Trigonal Cs2RbNa15As6 from first principles

Cs2RbNa15As6 was built from RbK5As2 (P3m1; itself a constructed crystal) by replacing K by Na, then replacing 66.7% of the Rb by Cs in an ordered pattern.

r2SCAN: meta-GGA DFT (VASP), gave the structure
HSE06: hybrid DFT (VASP), at the r2SCAN geometry
PBEsol: plane-wave DFT (GPAW), relaxed for itself

Computing times, on virtual CPUs of a shared Intel Xeon server
Method | k-points | One run
r2SCAN (VASP) | 3×3×2 | not given
PBEsol (GPAW) | 3×3×2 | 4.9 min on 2 CPUs
TASK (VASP) | 3×3×2 | not given
M11 (VASP) | 2×2×1 | not given
HSE06 (VASP) | 2×2×1 | not given
One run is the wall time to compute the 24-atom cell from scratch, at fixed geometry with those k-points, plus any analysis of its bands, orbitals and charges, which differs between methods.

Optical values are for the mean permittivity over polarisations, from direct transitions, broadened by 0.1 eV or more, and lack excitons, local fields and phonons. They have a k-mesh of their own (4×4×4), which can leave them a few per cent off. For HSE06 they come from the transitions of r2SCAN, all moved by the difference between the direct gaps, which can jump by a few tenths of an eV where that gap changes its k-point or its bands. The onset of absorption is not the band gap. In tests on known crystals, it was typically 23% too low in PBEsol and 8% too low in r2SCAN, but 9% too high with the hybrid HSE06.

The crystal is trigonal, P31m (No. 157), with a = 8.754 Å, c = 10.798 Å. Its sites are Na 2b (1/3, 2/3, 0.6552), 1a (0, 0, 0.6519), 3c (0, 0.6614, 0.5142), 3c (0, 0.6685, 0.2438), 3c (0, 0.3341, 0.7705), 3c (0, 0.3326, 0.3727); As 2b (1/3, 2/3, 0.3578), 1a (0, 0, 0.3439), 3c (0, 0.6686, 0.7782); Cs 2b (1/3, 2/3, 0.9917); Rb 1a (0, 0, 0.9815).

Property | r2SCAN | HSE06 | PBEsol
Band gap (eV) | 0.22 | 0.38 | 0.00
Formation energy (eV/atom) | −0.505 | n/a | −0.359
Volume per atom (Å³) | 29.86 | n/a | 29.58
Onset of strong absorption (10 per μm), in eV | 1.73 | 1.84 | n/a
Reflectance at 589 nm (%) | 30.5 | 28.5 | 34.7

The r2SCAN gap is so narrow that the bands may be crossed or inverted. M11 typically makes a semiconductor's gap 4.2 eV too wide. The hybrid M11 in the program VASP disagrees on the band gap, giving 4.38 eV. TASK in the program VASP disagrees on the band gap, giving 1.42 eV. r2SCAN+rVV10 in the program VASP has no result, as its relaxation didn't settle in 14 steps.

At 0 K, PBEsol finds a vibration that is very soft or unstable.